Relaxed structures from a DFT study of the reaction O-Hf(NEtMe)3* + H2O → O-Hf(NEtMe)2(OH)* + HNEtMe (co-reactant's ligand exchange; following O-H* + Hf(NEtMe)4 → O-Hf(NEtMe)3* + HNEtMe; the grafted Hf is bonded to one O and two OH of the surface) on hydroxylated α-Al2O3(0001), with 15.3 bridging OH per nm²

They can include metastable forms and reference structures, such as a clean host or a free molecule. Learned potentials proposed many of the starting structures, and made any amorphous part.

A slab (Al49C9H46HfN3O85), relaxed in r2SCAN+rVV10 with the first 35 atoms held:
193
Lattice="12.5758 0 0 -6.2879 10.891 0 0 0 25" pbc="T T F"
Al 0.001 0 6
Al 8.085 1.556 6
Al 3.594 3.112 6
Al -0.897 4.668 6
Al 7.187 6.224 6
Al 2.696 7.78 6
Al -1.796 9.335 6
O 11.002 0.59 6.137
O 1.299 1.069 6.137
O 3.871 1.453 6.137
O 6.511 2.146 6.137
O 9.383 2.625 6.137
O -0.621 3.009 6.137
O 2.019 3.702 6.137
O 4.892 4.181 6.137
O 7.464 4.565 6.137
O -2.472 5.258 6.137
O 0.401 5.737 6.137
O 2.972 6.121 6.137
O 5.612 6.814 6.137
O -4.091 7.293 6.137
O -1.519 7.677 6.137
O 1.121 8.369 6.137
O 3.994 8.848 6.137
O 6.565 9.233 6.137
O -3.37 9.925 6.137
O -0.498 10.404 6.137
O 2.074 10.789 6.137
Al 5.391 1.038 7.002
Al 0.899 2.594 7.002
Al 8.984 4.149 7.002
Al 4.492 5.705 7.002
Al 0.001 7.261 7.002
Al -4.491 8.817 7.002
Al 3.594 10.373 7.002
Al 2.695 0.517 7.28
Al 10.779 2.073 7.281
Al 6.292 3.63 7.28
Al 1.796 5.191 7.28
Al -2.695 6.744 7.278
Al 5.39 8.298 7.281
Al 0.899 9.854 7.282
O 4.272 0.071 8.28
O 6.787 0.559 8.277
O 9.598 0.932 8.279
O -0.216 1.624 8.284
O 2.296 2.12 8.287
O 5.106 2.489 8.283
O 7.874 3.172 8.278
O 10.389 3.667 8.284
O 0.616 4.045 8.287
O 3.377 4.73 8.279
O 5.891 5.221 8.274
O 8.706 5.596 8.274
O -1.115 6.29 8.279
O 1.397 6.784 8.28
O 4.207 7.155 8.276
O 6.971 7.842 8.273
O -3.093 8.34 8.272
O -0.288 8.715 8.278
O 2.477 9.401 8.281
O 4.991 9.893 8.277
O -4.779 10.27 8.277
Al 3.597 3.116 9.144
Al -0.899 4.672 9.149
Al 7.193 6.218 9.143
Al 8.088 1.549 9.153
Al 2.697 7.783 9.167
Al -1.802 9.336 9.151
Al 6.284 10.888 9.15
Al 5.386 1.036 9.612
Al 0.9 2.593 9.611
Al 8.99 4.143 9.615
Al 4.5 5.711 9.602
Al -0.009 7.277 9.609
Al -4.499 8.81 9.609
Al 3.588 10.362 9.619
O 7.468 4.777 10.446
O 2.976 6.336 10.444
O 5.808 6.693 10.446
O 8.303 7.176 10.447
O 8.359 0.12 10.467
O 11.183 0.472 10.468
O 1.103 0.962 10.471
O 3.851 1.683 10.468
O 6.698 2.031 10.462
O 9.208 2.518 10.475
O -0.597 3.226 10.495
O 2.197 3.615 10.497
O 4.699 4.074 10.47
O -2.274 5.135 10.476
O 0.209 5.635 10.462
O -1.531 7.899 10.458
O 1.301 8.255 10.47
O 3.798 8.732 10.47
O 6.556 9.444 10.458
O -3.193 9.818 10.451
O -0.694 10.304 10.465
Al 1.797 5.262 11.336
Al 2.678 0.508 11.375
Al 10.789 2.064 11.401
Al 6.303 3.624 11.375
Al -2.699 6.74 11.393
Al 5.38 8.267 11.398
Al 0.894 9.851 11.391
Al 8.069 1.572 11.729
Al 3.589 3.124 11.708
Al -0.888 4.674 11.722
Al 7.182 6.235 11.706
Al -1.836 9.356 11.725
Al 6.242 10.852 11.719
Al 2.651 7.776 11.777
O 5.114 2.633 12.549
O 4.23 7.3 12.523
O -0.291 8.886 12.544
O 4.035 0.005 12.616
O 6.935 0.448 12.612
H 4.793 0.613 12.644
O 9.611 1.109 12.577
O 2.369 2.067 12.6
O 7.657 3.096 12.625
O -1.981 3.55 12.633
O 6.035 5.104 12.556
H 4.021 5.246 12.618
O 8.713 5.758 12.557
O -1.265 6.213 12.611
H -0.524 6.85 12.604
O 6.772 7.747 12.613
O -2.968 8.226 12.568
H 7.535 8.349 12.629
O 2.263 9.323 12.638
O 5.116 9.745 12.594
O -4.771 10.449 12.554
O -0.437 1.469 12.653
H 0.423 1.901 12.707
H 8.39 3.734 12.664
O 0.696 4.339 12.68
O 3.245 4.648 12.689
O 1.611 6.616 12.658
H 3.033 9.916 12.651
H 1.052 3.442 12.784
H 7.313 0.146 13.441
H 6.371 4.856 13.42
H 9.775 1.34 13.49
H 2.668 1.819 13.481
H 5.349 2.772 13.465
H -1.608 3.272 13.473
H 8.846 5.987 13.486
H 4.341 7.241 13.478
H -2.818 8.002 13.496
H -0.167 9.077 13.473
H 5.414 9.444 13.455
H -4.568 10.566 13.481
H -1.905 6.364 14.194
Hf 1.892 5.509 14.381
H 4.831 4.472 14.688
H 1.047 8.398 14.657
O -2.607 6.651 14.83
H 3.949 8.901 14.936
H -0.015 2.225 15.076
H 5.792 5.891 15.129
H -0.509 3.933 15.17
H 3.509 2.911 15.301
N 1.561 3.646 15.291
N 3.674 6.102 15.316
H 5.511 8.146 15.339
C 4.888 5.312 15.38
H -0.584 8.298 15.381
C 0.21 3.197 15.549
C 0.477 8.032 15.517
H 2.27 1.683 15.565
H -2.235 6.54 15.708
N 0.703 6.606 15.686
C 4.528 8.426 15.733
C 2.551 2.73 15.806
C 3.77 7.209 16.268
H 5.044 4.901 16.391
H 0.832 8.597 16.395
H 4.685 9.167 16.522
H -0.009 3.09 16.624
H 2.77 7.529 16.553
H -1.529 5.438 17.069
C 0.51 6.191 17.071
H 0.921 5.187 17.192
H 4.26 6.855 17.189
C 2.788 2.826 17.314
H -1.4 7.181 17.45
H 3.555 2.117 17.636
H 3.116 3.835 17.571
C -0.931 6.201 17.577
H 1.101 6.85 17.731
H 1.877 2.611 17.874
H -0.961 5.97 18.644

A slab (Al49C9H46HfN3O85), relaxed in r2SCAN+rVV10 with the first 35 atoms held:
193
Lattice="12.5758 0 0 -6.2879 10.891 0 0 0 25" pbc="T T F"
Al 0.001 0 6
Al 8.085 1.556 6
Al 3.594 3.112 6
Al -0.897 4.668 6
Al 7.187 6.224 6
Al 2.696 7.78 6
Al -1.796 9.335 6
O 11.002 0.59 6.137
O 1.299 1.069 6.137
O 3.871 1.453 6.137
O 6.511 2.146 6.137
O 9.383 2.625 6.137
O -0.621 3.009 6.137
O 2.019 3.702 6.137
O 4.892 4.181 6.137
O 7.464 4.565 6.137
O -2.472 5.258 6.137
O 0.401 5.737 6.137
O 2.972 6.121 6.137
O 5.612 6.814 6.137
O -4.091 7.293 6.137
O -1.519 7.677 6.137
O 1.121 8.369 6.137
O 3.994 8.848 6.137
O 6.565 9.233 6.137
O -3.37 9.925 6.137
O -0.498 10.404 6.137
O 2.074 10.789 6.137
Al 5.391 1.038 7.002
Al 0.899 2.594 7.002
Al 8.984 4.149 7.002
Al 4.492 5.705 7.002
Al 0.001 7.261 7.002
Al -4.491 8.817 7.002
Al 3.594 10.373 7.002
Al 2.695 0.517 7.281
Al 10.779 2.073 7.282
Al 6.291 3.63 7.28
Al 1.797 5.19 7.28
Al -2.694 6.743 7.28
Al 5.39 8.298 7.281
Al 0.899 9.855 7.281
O 4.271 0.07 8.279
O 6.787 0.56 8.277
O 9.598 0.932 8.278
O -0.217 1.625 8.284
O 2.293 2.122 8.285
O 5.106 2.49 8.281
O 7.873 3.174 8.281
O 10.388 3.666 8.285
O 0.613 4.044 8.286
O 3.377 4.73 8.277
O 5.892 5.222 8.277
O 8.705 5.596 8.278
O -1.114 6.288 8.281
O 1.398 6.782 8.278
O 4.21 7.155 8.274
O 6.973 7.841 8.278
O -3.094 8.34 8.273
O -0.287 8.714 8.274
O 2.479 9.402 8.277
O 4.993 9.893 8.276
O -4.778 10.269 8.278
Al 3.597 3.116 9.143
Al -1.8 9.336 9.148
Al 6.286 10.888 9.149
Al 8.086 1.551 9.154
Al -0.9 4.67 9.153
Al 7.194 6.217 9.15
Al 2.699 7.783 9.157
Al 5.383 1.042 9.614
Al 0.899 2.592 9.608
Al 8.985 4.142 9.617
Al 4.503 5.709 9.602
Al -0.006 7.274 9.609
Al -4.496 8.809 9.612
Al 3.588 10.364 9.615
O 2.98 6.342 10.434
O 8.359 0.122 10.463
O 11.182 0.47 10.466
O 1.102 0.961 10.467
O 3.842 1.684 10.456
O 6.695 2.035 10.467
O 9.209 2.517 10.476
O -0.593 3.226 10.506
O 2.187 3.621 10.494
O 4.693 4.079 10.473
O 7.467 4.779 10.461
O -2.276 5.129 10.474
O 0.212 5.626 10.465
O 5.809 6.695 10.454
O 8.309 7.179 10.462
O -1.528 7.901 10.451
O 1.306 8.261 10.454
O 3.801 8.735 10.466
O 6.557 9.44 10.463
O -3.196 9.813 10.463
O -0.694 10.305 10.457
Al 1.807 5.267 11.331
Al 2.677 0.516 11.385
Al 10.79 2.06 11.402
Al 6.291 3.622 11.405
Al -2.681 6.734 11.387
Al 5.378 8.266 11.405
Al 0.895 9.854 11.38
Al 8.066 1.575 11.729
Al 3.573 3.128 11.704
Al -0.889 4.677 11.734
Al 7.178 6.235 11.715
Al -1.829 9.364 11.717
Al 6.243 10.845 11.714
Al 2.654 7.787 11.754
O 5.096 2.654 12.543
O 4.219 7.303 12.525
O -0.282 8.883 12.527
O 4.039 0.003 12.609
O 6.929 0.448 12.602
O 9.61 1.104 12.577
O -0.427 1.469 12.641
H 0.444 1.888 12.641
O 2.363 2.064 12.598
O 7.663 3.094 12.632
O -1.986 3.544 12.635
O 6.032 5.11 12.575
H 3.975 5.256 12.636
O 8.716 5.758 12.571
O -1.291 6.206 12.596
O 1.591 6.633 12.615
H -0.554 6.841 12.638
O 6.773 7.747 12.627
O -2.935 8.216 12.609
O 2.262 9.325 12.629
O 5.114 9.745 12.595
H 3.029 9.924 12.642
O -4.774 10.439 12.563
H 4.787 0.622 12.653
H 1.087 3.432 12.75
H 8.399 3.727 12.664
O 0.695 4.325 12.743
O 3.198 4.66 12.687
H 7.522 8.365 12.654
H 7.291 0.159 13.443
H 6.342 4.838 13.441
H -0.11 9.068 13.449
H 9.762 1.349 13.489
H 2.751 1.875 13.48
H 5.161 2.704 13.499
H -1.627 3.287 13.488
H 8.835 6.048 13.476
H 4.281 7.278 13.487
H -2.559 7.946 13.451
H 5.415 9.451 13.458
H -4.59 10.663 13.475
Hf 1.751 5.626 14.375
H 0.278 2.587 14.549
H 4.632 4.618 14.731
H -2.194 6.134 14.805
H 1.221 8.592 14.815
H 3.802 9.082 14.946
O 3.616 2.224 14.966
H 5.619 6.035 15.136
H -0.527 8.67 15.162
H 2.925 2.908 15.254
N 3.504 6.305 15.288
C 4.699 5.483 15.389
N 0.389 6.763 15.432
C 0.428 8.207 15.466
H 5.34 8.346 15.453
C 0.583 2.779 15.574
H 3.671 1.582 15.677
N 1.541 3.871 15.653
C -2.082 6.534 15.815
H -2.305 7.604 15.802
C 4.331 8.617 15.782
H 0.977 1.829 15.964
H -0.328 2.994 16.158
C -0.658 6.241 16.295
C 3.565 7.387 16.267
H 4.825 5.104 16.416
H -0.546 5.158 16.356
H -2.811 6.059 16.476
H 2.554 7.688 16.544
H 0.622 8.586 16.484
H 4.429 9.358 16.579
C 1.817 4.172 17.071
H 2.305 5.147 17.137
H 4.034 7.012 17.191
H -0.535 6.632 17.32
H 3.694 3.123 17.433
H 0.862 4.266 17.61
H 2.252 2.144 17.769
C 2.675 3.15 17.821
H 2.729 3.422 18.878

A slab (Al49C9H46HfN3O85), relaxed in r2SCAN+rVV10 with the first 35 atoms held:
193
Lattice="12.5758 0 0 -6.2879 10.891 0 0 0 25" pbc="T T F"
Al 0.001 0 6
Al 8.085 1.556 6
Al 3.594 3.112 6
Al -0.897 4.668 6
Al 7.187 6.224 6
Al 2.696 7.78 6
Al -1.796 9.335 6
O 11.002 0.59 6.137
O 1.299 1.069 6.137
O 3.871 1.453 6.137
O 6.511 2.146 6.137
O 9.383 2.625 6.137
O -0.621 3.009 6.137
O 2.019 3.702 6.137
O 4.892 4.181 6.137
O 7.464 4.565 6.137
O -2.472 5.258 6.137
O 0.401 5.737 6.137
O 2.972 6.121 6.137
O 5.612 6.814 6.137
O -4.091 7.293 6.137
O -1.519 7.677 6.137
O 1.121 8.369 6.137
O 3.994 8.848 6.137
O 6.565 9.233 6.137
O -3.37 9.925 6.137
O -0.498 10.404 6.137
O 2.074 10.789 6.137
Al 5.391 1.038 7.002
Al 0.899 2.594 7.002
Al 8.984 4.149 7.002
Al 4.492 5.705 7.002
Al 0.001 7.261 7.002
Al -4.491 8.817 7.002
Al 3.594 10.373 7.002
Al 2.694 0.517 7.281
Al 10.779 2.073 7.281
Al 6.291 3.63 7.279
Al 1.797 5.19 7.281
Al -2.694 6.743 7.281
Al 5.39 8.298 7.281
Al 0.899 9.854 7.28
O 4.27 0.071 8.282
O 6.785 0.56 8.277
O 9.596 0.932 8.275
O -0.214 1.625 8.281
O 2.296 2.12 8.288
O 5.104 2.49 8.283
O 7.871 3.174 8.279
O 10.388 3.666 8.282
O 0.617 4.045 8.286
O 3.377 4.732 8.281
O 5.892 5.222 8.277
O 8.705 5.597 8.277
O -1.113 6.289 8.28
O 1.401 6.783 8.282
O 4.209 7.153 8.276
O 6.972 7.841 8.279
O -3.094 8.34 8.274
O -0.285 8.715 8.277
O 2.475 9.401 8.277
O 4.992 9.892 8.272
O -4.778 10.269 8.279
Al 8.087 1.55 9.15
Al 3.596 3.117 9.147
Al 6.284 10.889 9.15
Al -0.898 4.669 9.152
Al 7.195 6.218 9.151
Al 2.701 7.786 9.163
Al -1.8 9.335 9.151
Al 5.382 1.04 9.612
Al 0.901 2.592 9.611
Al 8.988 4.143 9.613
Al 4.503 5.709 9.601
Al -0.007 7.272 9.61
Al -4.499 8.811 9.614
Al 3.588 10.362 9.61
O 8.355 0.116 10.461
O 11.183 0.475 10.45
O 1.104 0.963 10.471
O 3.852 1.686 10.472
O 6.692 2.033 10.465
O 9.202 2.513 10.468
O -0.598 3.225 10.493
O 2.199 3.62 10.495
O 4.703 4.079 10.474
O 7.472 4.78 10.457
O -2.275 5.132 10.467
O 0.213 5.631 10.464
O 2.985 6.339 10.455
O 5.805 6.689 10.46
O 8.31 7.179 10.461
O -1.527 7.904 10.454
O 1.3 8.252 10.471
O 3.793 8.733 10.454
O 6.553 9.443 10.46
O -3.195 9.814 10.465
O -0.695 10.305 10.461
Al 1.798 5.262 11.345
Al 2.676 0.514 11.387
Al 10.785 2.057 11.388
Al 6.303 3.624 11.386
Al -2.678 6.736 11.389
Al 5.375 8.268 11.401
Al 0.887 9.851 11.381
Al 8.064 1.57 11.724
Al 3.592 3.135 11.709
Al -0.897 4.675 11.728
Al 7.183 6.24 11.719
Al -1.83 9.366 11.722
Al 6.241 10.848 11.719
Al 2.647 7.761 11.765
O -0.282 8.892 12.544
H 3.036 9.952 12.533
O 4.038 0.01 12.616
O 6.927 0.445 12.597
O 9.603 1.092 12.56
O -0.466 1.457 12.641
O 2.358 2.079 12.589
O 5.106 2.642 12.57
O 7.665 3.09 12.625
O -2.007 3.541 12.611
O 6.055 5.093 12.585
H 3.99 5.278 12.641
O 8.723 5.757 12.565
O -1.297 6.202 12.599
O 4.221 7.317 12.56
O 6.765 7.746 12.615
O -2.935 8.22 12.612
O 2.283 9.336 12.621
O 5.098 9.749 12.559
O -4.773 10.451 12.557
H 4.788 0.627 12.657
H 0.381 1.902 12.739
H 1.073 3.409 12.701
H 8.411 3.713 12.653
O 0.689 4.304 12.681
O 3.237 4.653 12.693
O 1.622 6.604 12.674
H -0.545 6.815 12.659
H 7.504 8.372 12.662
H 6.424 4.814 13.427
H -2.555 7.94 13.449
H 7.272 0.181 13.452
H 9.785 1.284 13.48
H 2.632 1.878 13.491
H 5.261 2.879 13.485
H -1.675 3.27 13.47
H 8.886 6 13.477
H 4.321 7.684 13.451
H -0.141 9.091 13.469
H 5.163 9.55 13.5
H -4.586 10.565 13.488
H 3.06 9.098 14.333
Hf 1.794 5.433 14.395
H 5.072 6.081 14.373
H -0.268 3.063 14.837
H 0.776 1.641 14.943
H 0.922 8.206 14.851
H -2.127 5.102 14.959
O 3.772 8.865 14.952
H -0.835 8.091 15.105
H 3.169 1.963 15.261
N 1.725 3.519 15.283
H 3.497 7.981 15.296
C 0.585 2.641 15.373
C 4.816 6.018 15.427
N 0.289 6.314 15.485
C 0.148 7.75 15.478
N 3.377 6.113 15.627
H 3.757 3.565 15.708
C 2.908 2.887 15.832
H 5.221 5.069 15.825
H -2.49 6.637 15.755
C -2.081 5.635 15.912
H 5.362 6.823 15.936
H 0.252 2.472 16.407
C -0.636 5.692 16.414
H 0.259 8.168 16.491
H -0.293 4.677 16.623
H -2.724 5.13 16.638
C 3.088 6.077 17.073
H 2.052 5.767 17.223
C 2.81 2.472 17.302
H 2.116 1.643 17.443
H -0.614 6.231 17.377
H 2.639 8.169 17.431
H 3.716 5.301 17.537
H 3.787 2.15 17.67
H 4.336 7.766 17.683
C 3.315 7.398 17.804
H 2.47 3.31 17.911
H 3.132 7.269 18.873

A slab (Al49C9H46HfN3O85), relaxed in r2SCAN+rVV10 with the first 35 atoms held:
193
Lattice="12.5758 0 0 -6.2879 10.891 0 0 0 25" pbc="T T F"
Al 0.001 0 6
Al 8.085 1.556 6
Al 3.594 3.112 6
Al -0.897 4.668 6
Al 7.187 6.224 6
Al 2.696 7.78 6
Al -1.796 9.335 6
O 11.002 0.59 6.137
O 1.299 1.069 6.137
O 3.871 1.453 6.137
O 6.511 2.146 6.137
O 9.383 2.625 6.137
O -0.621 3.009 6.137
O 2.019 3.702 6.137
O 4.892 4.181 6.137
O 7.464 4.565 6.137
O -2.472 5.258 6.137
O 0.401 5.737 6.137
O 2.972 6.121 6.137
O 5.612 6.814 6.137
O -4.091 7.293 6.137
O -1.519 7.677 6.137
O 1.121 8.369 6.137
O 3.994 8.848 6.137
O 6.565 9.233 6.137
O -3.37 9.925 6.137
O -0.498 10.404 6.137
O 2.074 10.788 6.137
Al 5.39 1.038 7.002
Al 0.899 2.594 7.002
Al 8.984 4.149 7.002
Al 4.492 5.705 7.002
Al 0.001 7.261 7.002
Al -4.49 8.817 7.002
Al 3.594 10.373 7.002
Al 2.694 0.518 7.282
Al 10.779 2.073 7.282
Al 6.291 3.63 7.28
Al 1.797 5.19 7.281
Al -2.694 6.743 7.28
Al 5.39 8.298 7.281
Al 0.9 9.854 7.28
O 4.269 0.072 8.283
O 6.785 0.56 8.276
O 9.598 0.932 8.276
O -0.215 1.623 8.283
O 2.296 2.12 8.29
O 5.102 2.49 8.287
O 7.871 3.173 8.28
O 10.388 3.666 8.283
O 0.615 4.043 8.285
O 3.377 4.73 8.279
O 5.892 5.221 8.277
O 8.704 5.597 8.277
O -1.115 6.289 8.277
O 1.399 6.783 8.276
O 4.211 7.154 8.275
O 6.974 7.842 8.278
O -3.094 8.342 8.275
O -0.286 8.715 8.273
O 2.48 9.401 8.277
O 4.993 9.892 8.275
O -4.776 10.27 8.28
Al 7.194 6.219 9.149
Al -1.798 9.336 9.144
Al 8.088 1.55 9.151
Al 3.594 3.119 9.154
Al -0.898 4.67 9.152
Al 2.7 7.782 9.162
Al 6.284 10.888 9.15
Al 5.381 1.042 9.612
Al 0.9 2.594 9.612
Al 8.988 4.142 9.613
Al 4.502 5.71 9.603
Al -0.003 7.271 9.606
Al -4.496 8.812 9.614
Al 3.589 10.36 9.615
O 2.98 6.338 10.437
O -1.53 7.9 10.445
O 1.307 8.26 10.449
O 8.358 0.121 10.459
O 11.183 0.469 10.462
O 1.102 0.963 10.469
O 3.847 1.682 10.484
O 6.692 2.033 10.467
O 9.203 2.514 10.469
O -0.599 3.224 10.495
O 2.194 3.617 10.499
O 4.696 4.077 10.478
O 7.472 4.782 10.456
O -2.278 5.131 10.469
O 0.207 5.628 10.455
O 5.811 6.695 10.454
O 8.312 7.183 10.463
O 3.802 8.732 10.466
O 6.557 9.442 10.461
O -3.194 9.816 10.474
O -0.693 10.304 10.457
Al 1.794 5.267 11.34
Al 2.666 0.517 11.388
Al 10.786 2.058 11.393
Al 6.299 3.627 11.385
Al -2.678 6.732 11.386
Al 5.378 8.268 11.404
Al 0.902 9.85 11.375
Al 8.066 1.572 11.726
Al 3.577 3.134 11.729
Al -0.896 4.673 11.73
Al 7.183 6.242 11.713
Al -1.817 9.346 11.705
Al 6.247 10.85 11.719
Al 2.649 7.775 11.763
O 4.223 7.296 12.529
O -0.272 8.882 12.513
O 4.087 0.01 12.609
O 6.927 0.445 12.6
H 4.849 0.621 12.592
O 9.604 1.097 12.567
O -0.452 1.464 12.646
O 2.36 2.077 12.616
O 5.107 2.643 12.565
O 7.659 3.092 12.628
O -2.005 3.539 12.614
O 6.044 5.107 12.568
H 3.975 5.284 12.626
O 8.72 5.763 12.57
O -1.296 6.203 12.597
O 1.589 6.628 12.621
H -0.536 6.811 12.642
O 6.772 7.749 12.626
O -2.923 8.223 12.619
O 2.268 9.326 12.622
O 5.114 9.744 12.594
H 3.037 9.922 12.633
O -4.771 10.456 12.569
H 0.401 1.906 12.722
H 8.403 3.717 12.664
O 0.685 4.335 12.698
O 3.216 4.666 12.691
H 7.517 8.371 12.664
H 1.059 3.44 12.765
H 7.293 0.142 13.435
H 6.378 4.856 13.431
H -2.529 7.925 13.444
H -0.08 8.986 13.444
H 9.78 1.314 13.482
H 2.562 1.852 13.538
H 5.306 2.818 13.484
H -1.648 3.257 13.459
H 8.865 6.036 13.477
H 4.313 7.301 13.487
H 5.404 9.466 13.466
H -4.637 10.633 13.507
H 3.505 0.113 14.166
Hf 1.8 5.564 14.393
H 4.729 4.576 14.712
H 1.255 8.535 14.699
O 2.855 0.396 14.861
H -0.572 3.584 14.908
H 3.752 8.964 14.975
H 0.275 2.031 15.113
H -2.055 5.785 15.079
H 5.665 6.032 15.084
H -0.473 8.621 15.162
N 1.443 3.79 15.443
C 4.79 5.434 15.384
N 3.549 6.184 15.356
C 0.511 8.184 15.422
H 5.331 8.285 15.437
C 0.193 3.062 15.491
N 0.489 6.743 15.483
H 3.262 0.28 15.722
H -2.23 7.403 15.781
C 4.325 8.525 15.798
C -1.933 6.371 15.993
H 3.389 3.418 16.142
C 3.616 7.277 16.326
H 4.995 5.051 16.397
H 0.77 8.63 16.399
H -0.204 2.995 16.516
C 2.353 3.298 16.473
C -0.479 6.283 16.467
H 2.204 2.216 16.599
H 2.606 7.544 16.637
H 4.429 9.281 16.581
H -0.255 5.246 16.719
H -2.614 5.99 16.758
H 4.136 6.926 17.232
H -0.367 6.861 17.4
H 2.388 5.057 17.724
C 2.186 3.989 17.825
H 1.169 3.872 18.206
H 2.87 3.572 18.569

A slab (Al49C9H44HfN3O84), relaxed in r2SCAN+rVV10 with the first 35 atoms held:
190
Lattice="12.5758 0 0 -6.2879 10.891 0 0 0 25" pbc="T T F"
Al 0.001 0 6
Al 8.085 1.556 6
Al 3.594 3.112 6
Al -0.897 4.668 6
Al 7.187 6.224 6
Al 2.696 7.78 6
Al -1.796 9.335 6
O 11.002 0.59 6.137
O 1.299 1.069 6.137
O 3.871 1.453 6.137
O 6.511 2.146 6.137
O 9.383 2.625 6.137
O -0.621 3.009 6.137
O 2.019 3.702 6.137
O 4.892 4.181 6.137
O 7.464 4.565 6.137
O -2.472 5.258 6.137
O 0.401 5.737 6.137
O 2.972 6.121 6.137
O 5.612 6.814 6.137
O -4.091 7.293 6.137
O -1.519 7.677 6.137
O 1.121 8.369 6.137
O 3.994 8.848 6.137
O 6.565 9.233 6.137
O -3.37 9.925 6.137
O -0.498 10.404 6.137
O 2.074 10.788 6.137
Al 5.39 1.038 7.002
Al 0.899 2.594 7.002
Al 8.984 4.149 7.002
Al 4.492 5.705 7.002
Al 0.001 7.261 7.002
Al -4.49 8.817 7.002
Al 3.594 10.373 7.002
Al 2.694 0.517 7.281
Al 10.779 2.073 7.282
Al 6.291 3.63 7.28
Al 1.797 5.191 7.28
Al -2.694 6.744 7.28
Al 5.39 8.298 7.281
Al 0.899 9.854 7.281
O 4.27 0.071 8.284
O 6.786 0.56 8.278
O 9.598 0.933 8.278
O -0.215 1.624 8.285
O 2.296 2.119 8.287
O 5.104 2.489 8.284
O 7.872 3.174 8.281
O 10.389 3.666 8.285
O 0.615 4.044 8.286
O 3.377 4.729 8.277
O 5.892 5.221 8.276
O 8.705 5.597 8.277
O -1.115 6.289 8.28
O 1.397 6.784 8.276
O 4.21 7.155 8.273
O 6.974 7.842 8.277
O -3.094 8.341 8.274
O -0.287 8.716 8.275
O 2.479 9.402 8.278
O 4.992 9.893 8.274
O -4.778 10.27 8.28
Al 3.596 3.117 9.144
Al 7.193 6.219 9.147
Al 6.283 10.887 9.149
Al 8.088 1.55 9.153
Al -0.898 4.672 9.154
Al 2.698 7.783 9.16
Al -1.799 9.334 9.151
Al 5.385 1.039 9.613
Al 0.898 2.592 9.61
Al 8.989 4.144 9.615
Al 4.501 5.714 9.601
Al -0.005 7.274 9.61
Al -4.499 8.809 9.612
Al 3.587 10.362 9.616
O 2.975 6.338 10.425
O 8.357 0.125 10.463
O 11.182 0.472 10.461
O 1.106 0.962 10.472
O 3.849 1.685 10.475
O 6.693 2.036 10.467
O 9.206 2.518 10.475
O -0.594 3.227 10.503
O 2.191 3.612 10.498
O 4.697 4.077 10.47
O 7.47 4.781 10.459
O -2.276 5.132 10.472
O 0.212 5.628 10.461
O 5.812 6.695 10.45
O 8.311 7.18 10.461
O -1.528 7.903 10.453
O 1.304 8.261 10.456
O 3.8 8.734 10.464
O 6.554 9.441 10.462
O -3.195 9.812 10.465
O -0.695 10.306 10.464
Al 1.806 5.267 11.334
Al 2.679 0.508 11.378
Al 10.788 2.062 11.401
Al 6.296 3.627 11.382
Al -2.679 6.735 11.388
Al 5.374 8.265 11.414
Al 0.896 9.853 11.385
Al 8.065 1.575 11.73
Al 3.582 3.132 11.708
Al -0.886 4.681 11.735
Al 7.179 6.238 11.71
Al -1.827 9.363 11.725
Al 6.241 10.846 11.714
Al 2.656 7.785 11.76
O 4.218 7.334 12.523
O -0.283 8.886 12.536
O 4.037 0.011 12.618
O 6.926 0.452 12.603
H 4.797 0.616 12.649
O 9.607 1.109 12.575
O -0.438 1.468 12.632
O 2.361 2.077 12.614
O 5.102 2.647 12.564
O 7.654 3.1 12.629
O -1.993 3.551 12.625
O 6.023 5.113 12.569
H 4.002 5.235 12.625
O 8.713 5.759 12.572
O -1.293 6.209 12.599
O 1.6 6.629 12.62
H -0.55 6.836 12.647
O 6.779 7.75 12.618
O -2.936 8.218 12.615
H 7.533 8.362 12.641
O 2.26 9.331 12.621
O 5.107 9.756 12.59
H 3.034 9.919 12.641
O -4.771 10.447 12.556
H 0.424 1.9 12.65
H 8.392 3.732 12.662
O 0.7 4.343 12.719
O 3.214 4.656 12.669
H 1.076 3.449 12.763
H 7.284 0.154 13.443
H 6.345 4.853 13.435
H 9.774 1.327 13.491
H 2.669 1.827 13.491
H 5.304 2.85 13.476
H -1.673 3.316 13.498
H 8.843 6.049 13.476
H 4.264 7.047 13.458
H -2.555 7.942 13.453
H -0.105 9.033 13.465
H 5.355 9.461 13.469
H -4.583 10.573 13.484
Hf 1.817 5.617 14.383
H 0.117 2.693 14.456
H 1.32 8.622 14.711
H 5.74 8.041 14.844
H -2.048 6.114 14.931
H 4.491 4.326 14.999
H 5.736 5.585 15.146
N 3.72 6.274 15.09
H -0.362 8.742 15.279
C 0.647 2.712 15.402
H 3.214 8.259 15.446
H 1.238 1.776 15.465
N 1.459 3.893 15.523
C 4.723 5.291 15.457
N 0.547 6.824 15.485
C 0.618 8.269 15.472
H -2.145 7.674 15.777
C 5.308 8.073 15.849
C -1.921 6.61 15.896
C 3.885 7.505 15.862
H -0.115 2.638 16.191
H 5.3 9.107 16.203
C -0.493 6.368 16.396
H 0.951 8.67 16.444
H 4.771 5.127 16.546
H -0.366 5.296 16.541
H 5.98 7.511 16.5
H -2.646 6.208 16.608
H 3.007 3.134 16.749
C 2.199 3.887 16.788
H 2.69 4.858 16.904
H 3.578 7.356 16.913
H -0.371 6.849 17.382
H 0.981 2.616 18.091
C 1.39 3.627 18.06
H 0.567 4.334 18.168
H 2.045 3.74 18.926
